Relaxed point defects in Mg2CdTeSe2 (Cmc21)

Each is one defect in a periodic cell, named by the atoms that it adds and removes. Nearby atoms may have rearranged, and its site needn't be the most stable one. Unless it was free, the lattice is the bulk crystal's, which may come from another functional.

One Cd vacancy (Cd11Mg24Se24Te12), relaxed in r2SCAN+rVV10:
71
Lattice="13.0823 0 0 13.0823 0 14.1287 -6.5411 -11.2464 -7.0644" pbc="T T T"
Te 0 -9.877 -4.461
Se 4.354 -10.016 -4.412
Se 8.728 -10.016 -4.412
Te 6.541 -6.955 -3.694
Mg -2.371 -8.73 -3.604
Mg 2.371 -8.73 -3.604
Te 6.541 -8.394 -1.258
Se 2.214 -8.636 -1.008
Se 10.868 -8.636 -1.008
Te 0 -5.036 -0.901
Se 4.24 -4.871 -0.827
Se 8.842 -4.871 -0.827
Mg 4.205 -9.977 -0.217
Mg 8.877 -9.977 -0.217
Cd 0 -9.859 -0.178
Cd 0 -2.308 -0.184
Mg 2.286 -6.292 0.029
Mg 10.796 -6.292 0.029
Cd 6.541 -5.856 0.037
Mg 4.168 -2.466 0.029
Mg 8.914 -2.466 0.029
Se 4.302 -10.065 2.402
Se 8.78 -10.065 2.402
Te 13.082 -9.944 2.643
Se 10.826 -6.324 2.595
Se 15.338 -6.324 2.595
Se 4.279 -2.539 2.595
Se 8.803 -2.539 2.595
Te 13.082 -2.42 2.634
Te 6.541 -6.218 2.825
Cd 6.541 -1.335 3.328
Cd 6.541 -9.034 3.417
Cd 13.082 -5.121 3.364
Mg 10.718 -8.721 3.495
Mg 15.447 -8.721 3.495
Mg 4.154 -4.898 3.541
Mg 8.928 -4.898 3.541
Mg 10.755 -1.112 3.495
Mg 15.41 -1.112 3.495
Se 10.788 -8.71 6.072
Se 15.376 -8.71 6.072
Cd 6.541 -6.151 6.139
Se 8.846 -4.918 6.139
Se 17.319 -4.918 6.139
Se 10.83 -1.175 6.099
Se 15.335 -1.175 6.099
Te 6.541 -8.9 6.23
Te 13.082 -5.092 6.19
Te 6.541 -1.33 6.165
Cd 13.082 -9.835 6.852
Cd 13.082 -2.363 6.894
Mg 10.769 -6.359 7.092
Mg 15.395 -6.359 7.092
Mg 8.865 -2.521 7.109
Mg 17.299 -2.521 7.109
Mg 8.916 -10.073 7.222
Mg 17.248 -10.073 7.222
Se 10.781 -6.294 9.659
Se 15.384 -6.294 9.659
Se 17.405 -2.699 9.683
Se 21.842 -2.699 9.683
Te 13.082 -2.425 9.707
Cd 13.082 -5.162 10.407
Cd 19.623 -1.419 10.437
Mg 10.719 -1.209 10.534
Mg 15.445 -1.209 10.534
Mg 17.397 -5.096 10.745
Mg 21.85 -5.096 10.745
Se 15.333 -1.129 13.115
Se 23.914 -1.129 13.115
Te 19.623 -1.325 13.253
